Relaxed point defects in MgCd3Te4 (Amm2)

Each is one defect in a periodic cell, named by the atoms that it adds and removes. Nearby atoms may have rearranged, and its site needn't be the most stable one. Unless it was free, the lattice is the bulk crystal's, which may come from another functional.

Cd in place of one Te atom (Cd19Mg6Te23, charge -3, atomic moments summing to 0.5 μB), relaxed in r2SCAN+rVV10:
48
Lattice="9.1928 -4.5922 6.496 9.1928 -4.5922 -6.496 9.1928 9.1845 0" pbc="T T T"
Te 16.093 4.629 -4.966
Te 11.488 -4.587 -4.898
Te 11.405 -0.006 -4.924
Te 15.993 -0.048 -4.849
Cd 6.831 -2.191 -3.333
Cd 16.128 2.323 -3.318
Cd 11.606 -2.257 -3.226
Cd 15.978 -2.347 -3.158
Cd 11.495 2.239 -3.223
Cd 20.766 2.285 -3.187
Te 9.16 -2.117 -1.764
Te 18.349 -2.286 -1.577
Te 9.146 2.295 -1.621
Te 13.831 2.292 -1.63
Te 18.37 2.288 -1.645
Te 13.796 -6.788 -1.495
Te 13.762 -2.425 -1.457
Te 13.857 6.826 -1.503
Cd 10.147 -4.413 -0.363
Mg 13.826 -0.03 -0.087
Mg 22.982 0.022 -0.084
Mg 4.596 -0.003 -0.004
Mg 9.162 0.023 0.003
Mg 18.402 0.027 -0.017
Cd 9.118 4.617 0.028
Cd 18.114 -4.623 0.11
Cd 13.904 4.526 0.139
Cd 12.656 -4.786 0.806
Te 15.676 -4.538 1.513
Te 20.713 -0.141 1.538
Te 11.515 0.141 1.498
Te 6.884 -0.034 1.626
Te 16.096 0.005 1.583
Te 11.479 4.602 1.621
Te 16.327 4.59 1.56
Cd 10.183 -4.689 2.49
Cd 11.62 -2.423 2.789
Cd 21.191 2.429 2.805
Cd 16.022 -2.348 3.228
Cd 6.868 -2.393 3.347
Cd 11.472 2.319 3.29
Cd 16.224 2.328 3.253
Te 13.845 2.312 4.836
Te 13.707 -2.315 4.864
Te 9.248 -2.214 4.895
Te 18.543 2.274 4.876
Mg 9.215 -4.562 6.416
Cd 13.724 -0.008 6.455

One interstitial Mg atom (Cd36Mg13Te48, charge +2), relaxed in r2SCAN+rVV10:
97
Lattice="0 9.1845 -12.9919 0 9.1845 12.9919 13.7892 9.1845 0" pbc="T T T"
Te 6.897 13.772 -11.389
Cd 2.277 11.456 -9.762
Mg 9.196 13.775 -9.797
Cd 11.612 16.182 -9.76
Te 0.041 6.854 -8.093
Te -0.001 11.52 -8.113
Te 4.557 11.512 -8.088
Te 9.193 16.031 -8.119
Mg 0.02 4.593 -6.474
Cd 0.022 9.205 -6.53
Cd 4.573 9.161 -6.526
Mg 4.579 13.775 -6.473
Mg 9.194 13.777 -6.353
Cd 9.197 18.522 -6.42
Te 2.296 9.183 -4.878
Te 6.871 9.204 -4.889
Te 2.285 13.777 -4.915
Te 6.867 13.773 -4.9
Te 11.522 13.778 -4.9
Te 6.872 18.344 -4.892
Te 11.518 18.347 -4.888
Cd 2.296 6.875 -3.268
Cd 2.306 11.492 -3.269
Cd 2.31 16.063 -3.274
Cd 11.5 20.678 -3.284
Cd 6.89 11.491 -3.236
Cd 11.496 11.496 -3.236
Cd 6.891 16.057 -3.24
Cd 11.5 16.059 -3.235
Te 9.193 20.591 -1.65
Te 0.012 2.271 -1.622
Te 0.014 6.921 -1.618
Te 4.613 6.94 -1.626
Te 4.589 11.448 -1.617
Te 9.192 11.452 -1.623
Te 4.59 16.101 -1.62
Te 9.194 16.1 -1.626
Te 13.779 20.617 -1.626
Te 13.779 25.321 -1.633
Cd 9.192 22.962 -0.196
Cd 4.444 4.586 -0.144
Cd 0.162 13.788 -0.149
Mg 0.016 0.022 0.001
Cd -0.001 4.595 -0.036
Mg 0.016 9.174 0.001
Mg 4.584 9.197 0.003
Mg 9.194 9.204 -0.004
Cd 4.603 13.775 -0.036
Cd 9.194 13.777 -0.036
Mg 9.192 18.348 -0.007
Mg 4.583 18.35 0.002
Te 2.292 4.591 1.628
Te 2.299 9.187 1.574
Te 6.897 9.213 1.559
Te 11.493 9.215 1.555
Te 2.307 13.78 1.627
Te 6.898 13.775 1.593
Te 11.493 13.774 1.59
Te 6.895 18.331 1.558
Te 11.49 18.333 1.554
Te 2.299 18.37 1.574
Te 11.492 22.956 1.599
Cd 2.277 6.912 3.226
Cd 6.776 6.999 3.24
Cd 2.323 11.46 3.228
Cd 6.88 11.492 3.231
Cd 11.512 11.493 3.231
Cd 2.325 16.097 3.229
Cd 6.878 16.054 3.234
Cd 11.51 16.054 3.23
Cd 6.778 20.543 3.24
Cd 11.609 20.544 3.237
Te 9.196 11.524 4.845
Te 9.194 16.028 4.846
Te 4.555 6.855 4.905
Te 0.041 11.516 4.9
Te 4.602 11.522 4.877
Te 4.602 16.031 4.881
Te 13.788 16.032 4.876
Te 9.192 20.705 4.876
Cd 0.022 9.163 6.459
Cd 4.576 9.208 6.462
Mg 4.601 13.775 6.503
Mg 9.193 13.776 6.501
Mg 13.787 13.777 6.501
Cd 9.194 18.212 6.575
Te 2.298 9.187 8.108
Te 2.313 13.778 8.076
Te 6.9 13.775 8.068
Te 11.487 13.776 8.065
Te 11.518 18.394 8.1
Cd 2.294 11.493 9.72
Cd 6.891 11.488 9.703
Cd 6.889 16.059 9.707
Cd 11.498 16.062 9.702
Te 9.195 16.146 11.341
Te 4.612 11.42 11.361

One interstitial Cd atom (Cd37Mg12Te48, charge +2), relaxed in r2SCAN+rVV10:
97
Lattice="0 9.1845 -12.9919 0 9.1845 12.9919 13.7892 9.1845 0" pbc="T T T"
Te 6.85 13.762 -11.432
Cd 2.284 11.445 -9.762
Cd 9.188 13.76 -9.787
Cd 11.599 16.183 -9.766
Te 0.032 6.849 -8.099
Te 0.001 11.516 -8.119
Te 4.567 11.51 -8.095
Te 9.189 16.08 -8.099
Mg 0.018 4.591 -6.48
Cd 0.019 9.199 -6.54
Cd 4.577 9.155 -6.541
Mg -0.001 13.77 -6.494
Mg 4.581 13.772 -6.481
Mg 9.194 13.778 -6.384
Cd 9.194 18.56 -6.384
Te 2.298 9.176 -4.895
Te 6.862 9.188 -4.883
Te 2.289 13.771 -4.921
Te 6.872 13.77 -4.915
Te 11.516 13.774 -4.914
Te 6.863 18.342 -4.884
Te 11.525 18.343 -4.884
Cd 2.287 6.873 -3.28
Cd 2.313 11.481 -3.285
Cd 6.894 11.492 -3.253
Cd 11.491 11.494 -3.252
Cd 2.317 16.058 -3.281
Cd 11.5 20.673 -3.28
Cd 6.894 16.044 -3.246
Cd 11.495 16.046 -3.242
Te 0.006 2.263 -1.633
Te 0.009 6.913 -1.624
Te 4.6 6.936 -1.632
Te -0.001 11.413 -1.637
Te 4.591 11.442 -1.632
Te 9.191 11.451 -1.635
Te 0 16.131 -1.637
Te 4.594 16.093 -1.623
Te 9.193 16.097 -1.63
Te 9.197 20.589 -1.645
Cd 4.386 4.572 -0.181
Cd 0.206 13.772 -0.18
Cd 9.202 22.958 -0.182
Mg 0.017 0.017 -0.004
Mg 0.013 9.162 0.001
Mg 4.581 9.195 -0.004
Mg 9.192 9.205 -0.014
Cd 4.607 13.765 -0.045
Cd 9.191 13.772 -0.046
Cd 13.777 13.769 -0.045
Mg 4.587 18.34 0.004
Mg 9.193 18.343 -0.007
Te 6.897 9.208 1.546
Te 11.49 9.215 1.545
Te 2.274 4.581 1.629
Te 2.299 9.179 1.57
Te 2.32 13.77 1.629
Te 6.899 13.765 1.587
Te 11.485 13.768 1.584
Te 6.9 18.333 1.557
Te 11.488 18.335 1.554
Te 2.3 18.362 1.57
Te 11.539 22.958 1.571
Cd 2.281 6.906 3.224
Cd 6.78 6.984 3.216
Cd 2.323 11.448 3.228
Cd 6.878 11.482 3.223
Cd 11.515 11.488 3.225
Cd 6.873 16.05 3.22
Cd 2.317 16.091 3.228
Cd 11.514 16.052 3.22
Cd 6.798 20.548 3.241
Cd 11.607 20.552 3.235
Te 9.196 11.521 4.837
Te 9.193 16 4.832
Te -0.001 6.839 4.87
Te 4.564 6.845 4.893
Te 0.041 11.513 4.899
Te 4.605 11.516 4.874
Te 4.601 16.022 4.872
Te 9.202 20.645 4.914
Cd 0.019 9.156 6.449
Cd 4.578 9.197 6.451
Mg 4.602 13.769 6.499
Mg 9.193 13.762 6.503
Cd 9.19 18.136 6.609
Te 2.298 9.175 8.095
Te 2.312 13.771 8.07
Te 6.899 13.766 8.069
Te 11.489 13.767 8.064
Te 11.524 18.377 8.105
Cd 2.284 11.48 9.704
Cd 6.894 11.486 9.714
Cd 6.886 16.044 9.717
Cd 11.501 16.047 9.711
Te 9.195 16.139 11.344
Te 4.6 11.402 11.35

One Mg vacancy (Cd36Mg11Te48, charge -2), relaxed in r2SCAN+rVV10:
95
Lattice="0 9.1845 -12.9919 0 9.1845 12.9919 13.7892 9.1845 0" pbc="T T T"
Te 6.894 13.774 -11.386
Cd 2.306 11.326 -9.838
Cd 11.489 16.221 -9.841
Cd 6.905 16.078 -9.743
Te 0.005 6.858 -8.15
Te 4.577 11.517 -8.113
Te 9.215 16.035 -8.116
Te 13.788 20.693 -8.147
Cd 0.001 9.183 -6.563
Mg 0 4.623 -6.509
Cd 4.604 9.188 -6.518
Mg 0.001 13.745 -6.508
Mg 4.584 13.773 -6.48
Mg 9.205 13.779 -6.483
Cd 9.187 18.362 -6.518
Te 2.292 9.183 -4.885
Te 6.904 9.184 -4.881
Te 2.288 13.792 -4.905
Te 6.895 13.775 -4.912
Te 11.501 13.76 -4.907
Te 6.886 18.365 -4.882
Te 11.5 18.367 -4.886
Cd 2.292 6.871 -3.258
Cd 2.291 11.494 -3.258
Cd 11.501 16.056 -3.257
Cd 11.499 20.678 -3.259
Cd 6.93 11.487 -3.231
Cd 11.642 11.5 -3.172
Cd 2.148 16.052 -3.167
Cd 6.861 16.062 -3.231
Te 0.002 6.899 -1.597
Te 4.602 6.91 -1.612
Te 9.23 11.426 -1.615
Te 0 11.47 -1.598
Te 4.6 11.457 -1.612
Te 4.561 16.123 -1.613
Te 9.19 16.093 -1.612
Te 9.188 20.64 -1.615
Te 0.002 2.018 -1.452
Te 0 16.354 -1.445
Cd 0.003 4.451 -0.132
Cd 13.786 23.102 -0.133
Cd 4.569 4.562 -0.017
Mg -0.001 9.184 -0.004
Mg 4.606 9.183 0.005
Cd 9.223 13.746 -0.014
Cd 4.568 13.802 -0.013
Mg 9.182 18.368 0.004
Cd 9.219 22.987 -0.017
Mg 9.293 9.184 0.095
Mg 4.492 18.367 0.092
Te 11.681 9.185 1.428
Te 2.106 18.365 1.428
Te 2.272 4.555 1.61
Te 2.3 9.184 1.579
Te 6.903 9.182 1.583
Te 11.522 13.733 1.61
Te 2.268 13.813 1.609
Te 6.896 13.774 1.609
Te 6.883 18.367 1.58
Te 11.487 18.363 1.579
Te 11.518 22.992 1.609
Cd 2.294 6.861 3.212
Cd 11.472 11.324 3.164
Cd 2.288 11.508 3.21
Cd 11.503 16.039 3.209
Cd 6.894 16.08 3.249
Cd 2.321 16.223 3.159
Cd 6.887 20.653 3.249
Cd 11.498 20.686 3.212
Cd 6.898 11.469 3.251
Te 0.003 6.856 4.881
Te 4.593 6.856 4.882
Te 4.585 11.515 4.882
Te 9.203 11.514 4.888
Te 4.588 16.038 4.885
Te 9.206 16.037 4.881
Te 9.199 20.694 4.882
Te 13.788 20.696 4.882
Cd 0.001 9.183 6.495
Cd 4.557 9.185 6.492
Mg 4.585 13.78 6.514
Mg 9.205 13.773 6.517
Cd 9.233 18.366 6.493
Te 2.286 9.181 8.144
Te 2.287 13.759 8.086
Te 6.894 13.776 8.086
Te 11.504 13.793 8.089
Te 11.504 18.369 8.144
Cd 2.149 11.497 9.817
Cd 6.859 11.483 9.759
Cd 6.932 16.067 9.761
Cd 11.644 16.055 9.821
Te 4.56 11.424 11.376
Te 9.231 16.127 11.379

One Cd vacancy (Cd35Mg12Te48, charge -2), relaxed in r2SCAN+rVV10:
95
Lattice="0 9.1845 -12.9919 0 9.1845 12.9919 13.7892 9.1845 0" pbc="T T T"
Mg 0.003 9.185 -12.954
Te 6.896 13.774 -11.374
Cd 6.86 11.468 -9.723
Cd 6.937 16.08 -9.724
Cd 2.152 11.468 -9.648
Cd 11.652 16.082 -9.649
Te 4.567 11.487 -8.095
Te 9.231 16.062 -8.1
Te 0.005 7.105 -7.915
Te 0.003 11.272 -7.918
Mg 0.001 4.719 -6.571
Mg -0.001 13.658 -6.575
Mg 4.58 13.751 -6.482
Mg 9.212 13.801 -6.483
Cd 4.452 9.179 -6.407
Cd 9.341 18.368 -6.41
Te 2.03 9.178 -5.07
Te 11.758 18.368 -5.063
Te 6.868 9.181 -4.888
Te 2.28 13.74 -4.916
Te 6.896 13.775 -4.908
Te 11.509 13.811 -4.914
Te 6.926 18.367 -4.89
Cd 2.298 11.331 -3.351
Cd 2.318 7.035 -3.34
Cd 11.502 11.522 -3.276
Cd 2.291 16.027 -3.277
Cd 11.49 16.216 -3.344
Cd 11.472 20.517 -3.341
Cd 6.892 11.479 -3.244
Cd 6.901 16.072 -3.244
Cd 6.892 20.662 -3.243
Te 0.001 2.263 -1.607
Te 0.006 6.93 -1.644
Te 4.587 6.923 -1.615
Te 4.574 11.444 -1.625
Te 9.203 11.445 -1.61
Te 0.004 16.106 -1.607
Te 4.589 16.107 -1.61
Te 9.215 16.108 -1.619
Te 9.204 20.63 -1.614
Te 13.785 20.622 -1.646
Cd 0.004 4.626 -0.038
Cd 4.58 4.597 -0.01
Mg 0.001 9.184 -0.02
Mg 4.608 9.188 0.01
Mg 9.234 9.187 0.037
Cd 0.001 13.741 -0.041
Cd 4.577 13.766 -0.017
Cd 9.213 13.783 -0.014
Mg 4.558 18.366 0.035
Mg 9.183 18.367 0.011
Cd 9.214 22.955 -0.006
Te 2.287 4.563 1.634
Te 2.299 9.185 1.584
Te 6.906 9.184 1.587
Te 11.507 9.187 1.621
Te 2.286 13.799 1.629
Te 6.894 13.773 1.611
Te 11.506 13.752 1.63
Te 2.288 18.364 1.622
Te 6.884 18.365 1.587
Te 11.493 18.368 1.585
Te 11.51 22.988 1.634
Cd 2.296 6.883 3.238
Cd 2.296 11.483 3.24
Cd 11.497 16.069 3.239
Cd 11.499 20.668 3.239
Cd 6.938 11.472 3.267
Cd 11.647 11.477 3.343
Cd 2.149 16.073 3.344
Cd 6.856 16.076 3.265
Te 0.002 6.841 4.895
Te 4.604 6.847 4.886
Te 0.003 11.536 4.897
Te 4.606 11.517 4.885
Te 9.229 11.493 4.894
Te 9.188 16.033 4.883
Te 4.566 16.057 4.894
Te 9.192 20.703 4.887
Cd 0.001 9.188 6.466
Cd 4.613 9.183 6.481
Mg 4.579 13.797 6.511
Mg 9.211 13.754 6.511
Cd 9.179 18.367 6.481
Te 2.302 9.184 8.115
Te 11.508 13.738 8.079
Te 2.283 13.813 8.08
Te 6.895 13.775 8.087
Te 11.49 18.366 8.116
Cd 2.288 11.525 9.715
Cd 11.505 16.025 9.716
Cd 6.902 16.07 9.752
Te 4.584 11.444 11.386
Te 9.209 16.108 11.389
